Relaxed structures: Fr2MgS2

One point defect at a time was put into Fr2MgS2: Fr vacancy; Mg interstitial. The perfect cell has 30 atoms. Its lattice was held, and the atoms relaxed.

Fr2MgS2 (Ibam), relaxed in r2SCAN:
{"group": "Ibam", "cell": {"a": 7.556, "b": 14.218, "c": 6.581}, "sites": [["Fr", "8j", 0.1592, 0.3487, 0], ["Mg", "4a", 0, 0, 0.25], ["S", "8j", 0.1735, 0.0927, 0]]}

A neutral Fr vacancy in Fr2MgS2 (Ibam), 30-atom cell, spin-polarized, relaxed in r2SCAN:
29
Lattice="3.778 -7.109 -3.2905 -3.778 -7.109 3.2905 -7.556 0 -13.1621" pbc="T T T"
Mg -3.858 -7.14 -14.817
S -5.112 -8.504 -13.211
Fr -6.298 -4.939 -13.107
Mg -3.834 -7.294 -11.5
Fr -4.725 -2.108 -10.201
S -6.271 -13.052 -9.861
S -10.202 -8.463 -9.902
S -2.382 -8.438 -9.868
S -5.042 -5.809 -9.892
Fr -8.76 -4.995 -9.798
Mg -3.816 -7.192 -8.255
Fr -5.073 -12.026 -6.691
Fr -1.199 -9.241 -6.57
S -2.475 -5.786 -6.621
Fr -6.35 -4.904 -6.6
Fr -2.601 -2.131 -6.608
S -5.022 -8.428 -6.506
Mg -3.737 -7.067 -4.913
Fr -2.635 -11.997 -3.327
Fr 1.138 -9.292 -3.274
S -2.423 -8.376 -3.255
S -5.055 -5.753 -3.278
S 2.407 -5.759 -3.279
Fr -1.18 -4.887 -3.253
S -1.397 -1.25 -3.314
Mg -3.761 -7.098 -1.622
S -2.469 -5.795 0.041
Fr -0.996 -9.214 0.286
Mg -3.864 -7.079 1.637

A neutral Fr vacancy in Fr2MgS2 (Ibam), 30-atom cell, spin-polarized, relaxed in PBEsol:
29
Lattice="3.704 -6.9977 -3.2623 -3.704 -6.9977 3.2623 -7.408 0 -13.0493" pbc="T T T"
Mg -3.775 -7.027 -14.689
S -5.043 -8.392 -13.106
Fr -6.155 -4.862 -12.997
Mg -3.762 -7.182 -11.402
Fr -4.663 -2.075 -10.086
S -6.113 -12.831 -9.772
S -9.968 -8.352 -9.82
S -2.309 -8.333 -9.777
S -4.967 -5.683 -9.809
Fr -8.589 -4.922 -9.711
Mg -3.749 -7.079 -8.187
Fr -4.985 -11.848 -6.635
S -2.399 -5.677 -6.567
Fr -1.184 -9.088 -6.514
Fr -6.229 -4.838 -6.544
Fr -2.537 -2.097 -6.548
S -4.958 -8.315 -6.443
Mg -3.667 -6.953 -4.871
Fr -2.571 -11.817 -3.294
Fr 1.132 -9.134 -3.251
S 2.338 -5.641 -3.253
S -1.393 -1.254 -3.287
S -2.349 -8.266 -3.231
S -4.988 -5.64 -3.248
Fr -1.163 -4.821 -3.228
Mg -3.685 -6.986 -1.609
S -2.389 -5.677 0.036
Fr -0.997 -9.064 0.27
Mg -3.782 -6.966 1.624

A neutral Mg interstitial in Fr2MgS2 (Ibam), 30-atom cell, relaxed in r2SCAN:
{"group": "C2", "cell": {"a": 10.02, "b": 14.218, "c": 15.177, "beta": 101.2}, "sites": [["Fr", "4c", 0.0159, 0.7329, 0.6329], ["Fr", "4c", 0.0534, 0.9143, 0.1636], ["Fr", "4c", 0.1347, 0.2281, 0.705], ["Fr", "4c", 0.1557, 0.4362, 0.1993], ["Fr", "4c", 0.1912, 0.4251, 0.4691], ["Fr", "4c", 0.2369, 0.2613, 0.9917], ["Mg", "2a", 0, 0.0883, 0], ["Mg", "2a", 0, 0.5809, 0], ["Mg", "2b", 0, 0.0831, 0.5], ["Mg", "4c", 0.1586, 0.5832, 0.8277], ["Mg", "4c", 0.1783, 0.084, 0.3405], ["S", "4c", 0.0236, 0.9896, 0.6388], ["S", "4c", 0.0418, 0.671, 0.1435], ["S", "4c", 0.128, 0.4865, 0.6889], ["S", "4c", 0.1572, 0.1829, 0.205], ["S", "4c", 0.2015, 0.4973, 0.9712], ["S", "4c", 0.2042, 0.1729, 0.482]]}

A neutral Mg interstitial in Fr2MgS2 (Ibam), 30-atom cell, relaxed in PBEsol:
{"group": "C2", "cell": {"a": 9.872, "b": 13.995, "c": 15.005, "beta": 101.79}, "sites": [["Fr", "4c", 0.0202, 0.7318, 0.6343], ["Fr", "4c", 0.0455, 0.9152, 0.1613], ["Fr", "4c", 0.1395, 0.2281, 0.7028], ["Fr", "4c", 0.1502, 0.4352, 0.1992], ["Fr", "4c", 0.1918, 0.4274, 0.4703], ["Fr", "4c", 0.2336, 0.26, 0.9864], ["Mg", "2a", 0, 0.0887, 0], ["Mg", "2a", 0, 0.5803, 0], ["Mg", "2b", 0, 0.0837, 0.5], ["Mg", "4c", 0.1656, 0.5829, 0.831], ["Mg", "4c", 0.1733, 0.0842, 0.3379], ["S", "4c", 0.0294, 0.988, 0.64], ["S", "4c", 0.0387, 0.6724, 0.1442], ["S", "4c", 0.1306, 0.4852, 0.6904], ["S", "4c", 0.1435, 0.1821, 0.1985], ["S", "4c", 0.2056, 0.1754, 0.481], ["S", "4c", 0.2098, 0.4974, 0.9774]]}
